Relaxed structures from a DFT study of interstitial Ca in Si (Fd-3m)

They can include metastable forms, forms that only their symmetry keeps from distorting, and reference structures, such as a clean host or a free molecule. Many lattices were held, and may come from another functional. Learned potentials proposed many of the starting structures, and made any amorphous part.

A supercell with the defect (1 Ca and 216 Si atoms, charge +2), relaxed in r2SCAN:
217
Lattice="16.3327 0 0 0 0 16.3327 0 -16.3327 0" pbc="T T T"
Si 6.115 -15.65 0.684
Si 0.717 -15.63 0.702
Si 3.409 -12.921 0.685
Si 8.813 -12.897 0.671
Si 14.313 -12.893 0.702
Si 0.689 -10.201 0.685
Si 6.116 -10.201 0.682
Si 11.566 -10.2 0.684
Si 3.41 -7.494 0.682
Si 8.837 -7.494 0.686
Si 14.293 -7.495 0.684
Si 0.713 -4.798 0.671
Si 6.117 -4.774 0.686
Si 11.545 -4.802 0.705
Si 8.809 -2.066 0.704
Si 3.411 -2.044 0.683
Si 11.442 -15.526 0.808
Si 14.417 -2.168 0.807
Si 4.762 -14.287 2.046
Si 15.658 -14.286 2.047
Si 2.044 -11.566 2.043
Si 7.468 -11.551 2.049
Si 4.763 -8.847 2.046
Si 10.204 -8.846 2.046
Si 15.656 -8.849 2.046
Si 2.059 -6.143 2.05
Si 7.482 -6.128 2.044
Si 4.764 -3.407 2.046
Si 10.2 -3.41 2.049
Si 10.109 -14.194 2.14
Si 12.927 -11.55 2.051
Si 12.933 -6.145 2.052
Si 15.749 -3.501 2.14
Si 2.061 -0.684 2.051
Si 7.465 -0.678 2.052
Si 12.929 -0.682 2.15
Si 8.812 -15.664 3.437
Si 3.409 -15.649 3.412
Si 14.312 -15.631 3.439
Si 0.685 -12.925 3.409
Si 6.119 -12.927 3.407
Si 11.578 -12.897 3.437
Si 3.403 -10.208 3.406
Si 8.842 -10.204 3.407
Si 14.294 -10.202 3.412
Si 0.683 -7.491 3.407
Si 6.122 -7.488 3.407
Si 11.564 -7.494 3.413
Si 3.406 -4.768 3.407
Si 8.839 -4.771 3.411
Si 14.279 -4.798 3.437
Si 11.545 -2.065 3.441
Si 0.713 -2.032 3.436
Si 6.117 -2.047 3.413
Si 2.044 -14.289 4.766
Si 7.468 -14.284 4.782
Si 12.926 -14.282 4.783
Si 4.762 -11.566 4.766
Si 10.2 -11.552 4.782
Si 15.654 -11.566 4.766
Si 2.045 -8.849 4.767
Si 7.483 -8.846 4.767
Si 12.93 -8.848 4.77
Si 4.765 -6.128 4.767
Si 10.205 -6.129 4.767
Si 15.659 -6.143 4.782
Si 2.059 -3.411 4.782
Si 7.482 -3.405 4.767
Si 12.933 -3.413 4.784
Si 4.763 -0.68 4.77
Si 10.198 -0.678 4.784
Si 15.661 -0.684 4.783
Si 6.116 -15.653 6.133
Si 11.566 -15.651 6.134
Si 0.689 -15.649 6.132
Si 3.403 -12.928 6.126
Si 8.843 -12.927 6.13
Si 14.294 -12.922 6.132
Si 0.683 -10.207 6.126
Si 6.123 -10.208 6.127
Si 11.568 -10.201 6.133
Si 3.403 -7.488 6.127
Si 8.843 -7.488 6.127
Si 14.29 -7.495 6.133
Si 0.683 -4.768 6.13
Si 6.123 -4.768 6.127
Si 11.564 -4.774 6.133
Si 3.41 -2.043 6.133
Si 8.837 -2.047 6.133
Si 14.293 -2.045 6.134
Si 4.764 -14.286 7.486
Si 10.204 -14.287 7.488
Si 15.656 -14.287 7.484
Si 2.045 -11.566 7.483
Si 7.483 -11.566 7.488
Si 12.93 -11.563 7.486
Si 4.764 -8.847 7.486
Si 10.204 -8.847 7.486
Si 15.657 -8.847 7.486
Si 2.045 -6.128 7.488
Si 7.483 -6.128 7.485
Si 12.93 -6.132 7.486
Si 4.763 -3.407 7.486
Si 10.203 -3.407 7.485
Si 15.656 -3.407 7.487
Si 2.048 -0.68 7.485
Si 7.479 -0.68 7.486
Si 12.93 -0.681 7.486
Si 3.411 -15.652 8.839
Si 14.293 -15.65 8.838
Si 8.837 -15.649 8.841
Si 0.684 -12.926 8.841
Si 6.124 -12.928 8.846
Si 11.565 -12.922 8.84
Si 3.404 -10.207 8.846
Si 8.844 -10.208 8.847
Si 14.291 -10.2 8.839
Si 0.683 -7.487 8.846
Si 6.123 -7.488 8.847
Si 11.568 -7.494 8.84
Si 3.403 -4.767 8.847
Si 8.842 -4.768 8.843
Si 14.294 -4.773 8.841
Si 0.689 -2.046 8.84
Si 6.116 -2.043 8.84
Si 11.566 -2.045 8.839
Si 2.061 -14.282 10.189
Si 7.484 -14.289 10.205
Si 12.935 -14.281 10.188
Si 4.766 -11.565 10.204
Si 10.206 -11.566 10.205
Si 15.661 -11.55 10.188
Si 2.045 -8.844 10.204
Si 7.483 -8.849 10.205
Si 12.93 -8.847 10.202
Si 4.762 -6.128 10.205
Si 10.2 -6.143 10.19
Si 15.654 -6.127 10.205
Si 2.044 -3.405 10.205
Si 7.467 -3.41 10.19
Si 12.927 -3.412 10.189
Si 4.764 -0.68 10.201
Si 10.199 -0.684 10.189
Si 15.662 -0.676 10.187
Si 0.715 -15.662 11.534
Si 11.547 -15.63 11.532
Si 14.282 -12.895 11.534
Si 11.579 -4.798 11.536
Si 14.313 -2.063 11.532
Si 8.813 -2.032 11.536
Si 6.118 -15.649 11.561
Si 3.408 -12.926 11.565
Si 8.841 -12.925 11.564
Si 0.684 -10.202 11.565
Si 6.124 -10.207 11.567
Si 11.565 -10.201 11.56
Si 3.403 -7.487 11.567
Si 8.843 -7.491 11.566
Si 14.294 -7.493 11.561
Si 0.685 -4.769 11.564
Si 6.119 -4.768 11.566
Si 3.41 -2.046 11.56
Si 15.752 -14.191 12.83
Si 10.109 -3.501 12.833
Si 12.931 -0.68 12.823
Si 4.766 -14.287 12.926
Si 10.203 -14.286 12.925
Si 7.484 -11.566 12.928
Si 2.061 -11.55 12.921
Si 12.935 -11.549 12.92
Si 4.764 -8.846 12.926
Si 10.204 -8.849 12.926
Si 15.657 -8.845 12.926
Si 2.044 -6.127 12.928
Si 7.468 -6.143 12.923
Si 12.926 -6.144 12.921
Si 4.762 -3.407 12.926
Si 15.658 -3.408 12.925
Si 2.062 -0.676 12.92
Si 7.466 -0.684 12.921
Si 14.42 -15.523 14.162
Si 11.442 -2.169 14.165
Si 3.412 -15.65 14.289
Si 8.81 -15.631 14.27
Si 0.715 -12.895 14.301
Si 6.118 -12.921 14.288
Si 11.548 -12.893 14.269
Si 3.411 -10.2 14.291
Si 8.838 -10.202 14.288
Si 14.294 -10.199 14.289
Si 0.689 -7.493 14.288
Si 6.116 -7.494 14.292
Si 11.566 -7.495 14.289
Si 3.409 -4.773 14.288
Si 8.812 -4.798 14.303
Si 14.312 -4.8 14.27
Si 0.717 -2.063 14.269
Si 6.115 -2.045 14.289
Si 2.062 -14.281 15.648
Si 15.662 -11.549 15.648
Si 10.198 -6.146 15.65
Si 7.465 -3.413 15.65
Si 7.466 -14.282 15.656
Si 12.931 -14.184 15.651
Si 4.764 -11.562 15.652
Si 10.199 -11.55 15.656
Si 2.048 -8.847 15.652
Si 7.479 -8.847 15.652
Si 12.93 -8.847 15.652
Si 4.763 -6.131 15.652
Si 15.661 -6.144 15.656
Si 12.928 -3.511 15.654
Si 2.061 -3.412 15.656
Si 4.764 -0.68 15.652
Si 10.1 -0.682 15.654
Ca 12.93 -0.68 15.652
Si 15.76 -0.68 15.651
